Relaxed surfaces of GaCo4Fe (P3m1)

Miller indices refer to the conventional cell with roughly a = 4.0 Å, c = 4.9 Å. A slab's termination, or an adsorbate's site, needn't be the most stable one. Unless it was free, the lattice is the bulk crystal's, which may come from another functional.

A (01-12) slab (24 Co, 6 Fe and 6 Ga atoms, net moment 59.6 μB), relaxed in r2SCAN with the first 12 atoms held:
36
Lattice="4.0151 0 0 0 8.5194 0 0 0 24.2511" pbc="T T F"
Co 2.008 1.428 11.103
Co 0 2.841 11.113
Ga 0 5.684 11.107
Co 2.008 7.118 11.087
Fe 0 8.5 11.141
Co 2.008 4.23 11.155
Ga 2.008 0.003 13.115
Co 0 1.437 13.096
Fe 2.008 2.819 13.15
Co 0 4.266 13.111
Co 2.008 5.679 13.121
Co 0 7.069 13.164
Ga 0 8.497 6.907
Co 2.008 4.339 7.124
Co 2.008 1.396 7.167
Fe 0 2.847 7.155
Co 0 5.707 7.197
Co 2.008 7.042 7.192
Co 0 1.38 9.123
Ga 2.008 2.853 9.094
Co 0 4.266 9.092
Fe 2.008 5.678 9.11
Co 0 7.159 9.108
Co 2.008 8.518 9.082
Ga 0 2.848 15.105
Co 2.008 4.309 15.086
Co 2.008 7.093 15.144
Co 2.008 1.357 15.16
Fe 0 5.645 15.181
Co 0 8.508 15.163
Co 2.008 2.839 17.02
Co 0 1.416 17.063
Co 0 4.192 17.104
Co 0 7.112 17.058
Fe 2.008 8.504 17.15
Ga 2.008 5.632 17.301

A (0001) slab (12 Co, 3 Fe and 3 Ga atoms, net moment 29.8 μB), relaxed in r2SCAN with the first 6 atoms held:
18
Lattice="4.0151 0 0 -2.0075 3.4772 0 0 0 28.0238" pbc="T T F"
Ga 0 0 11.991
Co 0 2.318 12.836
Fe 2.008 1.159 13.59
Co 0 0 14.457
Co 0 2.318 15.265
Co 2.008 1.159 16.033
Ga 0 0 7.144
Co 0 2.318 8.052
Fe 2.008 1.159 8.49
Co 0 0 9.559
Co 0 2.318 10.345
Co 2.008 1.159 11.066
Ga 0 0 16.947
Co 0 2.318 17.721
Fe 2.008 1.159 18.513
Co 0 0 19.529
Co 0 2.318 20.116
Co 2.008 1.159 20.818

A (11-20) slab (24 Co, 6 Fe and 6 Ga atoms, net moment 59.2 μB), relaxed in r2SCAN:
36
Lattice="4.9212 0 0 0 6.9543 0 0 0 24.1777" pbc="T T F"
Ga 4.899 3.469 6.9
Co 0.879 1.156 7.114
Fe 1.614 5.797 7.107
Co 3.327 1.169 7.172
Co 2.447 3.449 7.157
Co 4.063 5.815 7.155
Co 3.291 4.62 9.04
Ga 0.011 0.017 9.096
Fe 1.613 2.318 9.067
Co 4.063 2.344 9.109
Co 0.842 4.632 9.061
Co 2.47 6.938 9.098
Co 0.866 1.164 11.09
Co 3.296 1.162 11.087
Ga 0.02 3.484 11.094
Co 2.482 3.477 11.096
Fe 1.606 5.788 11.077
Co 4.04 5.791 11.082
Ga 0.02 0.007 13.084
Co 2.482 0 13.081
Fe 1.606 2.311 13.101
Co 4.04 2.314 13.096
Co 0.866 4.641 13.088
Co 3.296 4.64 13.09
Co 3.291 1.142 15.138
Co 0.842 1.154 15.116
Ga 0.011 3.494 15.082
Co 2.47 3.461 15.079
Fe 1.613 5.795 15.11
Co 4.063 5.821 15.069
Co 4.063 2.338 17.023
Co 3.327 4.646 17.006
Co 2.447 6.926 17.021
Fe 1.614 2.32 17.071
Co 0.879 4.634 17.064
Ga 4.899 6.946 17.277

A (01-11) slab (16 Co, 4 Fe and 4 Ga atoms, net moment 39.8 μB), relaxed in r2SCAN with the first 10 atoms held:
24
Lattice="4.0151 0 0 -2.0075 6.0257 0 0 0 25.053" pbc="T T F"
Co 0 5.36 10.39
Co 0 0.63 10.894
Ga 2.008 2.017 11.333
Co 0 3.376 11.792
Fe 2.008 4.661 12.303
Co 2.008 0.012 12.75
Co 0 1.341 13.23
Co 2.008 2.637 13.733
Ga 0 4.024 14.172
Co 2.008 5.382 14.632
Co 0 2.238 7.186
Co 2.008 3.367 7.739
Co 0 4.613 8.155
Ga 2.008 6.023 8.328
Co 2.008 1.308 8.937
Fe 0 2.642 9.466
Co 2.008 4.078 9.979
Fe 2.008 0.639 15.1
Co 0 1.998 15.568
Co 2.008 3.4 16.176
Co 0 4.632 16.531
Ga 2.008 5.923 17.161
Co 2.008 1.333 17.317
Fe 0 2.565 17.81
